Relaxed crystal structures

KTiS2 (R-3m), relaxed in PBE:
{"group": "R-3m", "cell": {"a": 3.66, "c": 21.869}, "sites": [["K", "3a", 0, 0, 0], ["Ti", "3b", 0, 0, 0.5], ["S", "6c", 0, 0, 0.2294]]}

CsTi2S4 (R-3m), relaxed in PBE:
{"group": "R-3m", "cell": {"a": 6.94, "c": 25.443}, "sites": [["Cs", "6c", 0, 0, 0.1683], ["Ti", "3a", 0, 0, 0], ["Ti", "9e", 0.5, 0, 0], ["S", "6c", 0, 0, 0.3893], ["S", "18h", 0.8338, 0.1662, 0.056]]}

YTiSi (P4/nmm), relaxed in PBE:
{"group": "P4/nmm", "origin": 2, "cell": {"a": 4.037, "c": 7.59}, "sites": [["Ti", "2a", 0.75, 0.25, 0], ["Y", "2c", 0.25, 0.25, 0.6554], ["Si", "2c", 0.25, 0.25, 0.2367]]}

CsTi3S6 (P-31m), relaxed in PBE:
{"group": "P-31m", "cell": {"a": 5.946, "c": 8.724}, "sites": [["Cs", "1b", 0, 0, 0.5], ["Ti", "1a", 0, 0, 0], ["Ti", "2c", "1/3", "2/3", 0], ["S", "6k", 0.3344, 0, 0.164]]}

CsTi2Se4 (R-3m), relaxed in PBE:
{"group": "R-3m", "cell": {"a": 7.272, "c": 26.544}, "sites": [["Cs", "6c", 0, 0, 0.168], ["Ti", "3a", 0, 0, 0], ["Ti", "9e", 0.5, 0, 0], ["Se", "6c", 0, 0, 0.3907], ["Se", "18h", 0.8337, 0.1663, 0.0573]]}

CsTi2SeS3 (R-3m), relaxed in PBE:
{"group": "R-3m", "cell": {"a": 7.003, "c": 25.331}, "sites": [["Cs", "6c", 0, 0, 0.1683], ["Ti", "3a", 0, 0, 0], ["Ti", "9e", 0.5, 0, 0], ["Se", "6c", 0, 0, 0.3971], ["S", "18h", 0.8334, 0.1666, 0.0553]]}

CsTi2Se3S (R-3m), relaxed in PBE:
{"group": "R-3m", "cell": {"a": 7.191, "c": 26.713}, "sites": [["Cs", "6c", 0, 0, 0.1681], ["Ti", "3a", 0, 0, 0], ["Ti", "9e", 0.5, 0, 0], ["S", "6c", 0, 0, 0.3829], ["Se", "18h", 0.8342, 0.1658, 0.058]]}

CsTi3Bi5 (P6/mmm), relaxed in PBE:
{"group": "P6/mmm", "cell": {"a": 5.82, "c": 9.976}, "sites": [["Cs", "1a", 0, 0, 0], ["Ti", "3g", 0.5, 0, 0.5], ["Bi", "1b", 0, 0, 0.5], ["Bi", "4h", "1/3", "2/3", 0.2538]]}

BaTi3S6 (P-31m), relaxed in PBE:
{"group": "P-31m", "cell": {"a": 5.972, "c": 7.692}, "sites": [["Ba", "1b", 0, 0, 0.5], ["Ti", "1a", 0, 0, 0], ["Ti", "2c", "1/3", "2/3", 0], ["S", "6k", 0.3357, 0, 0.1875]]}
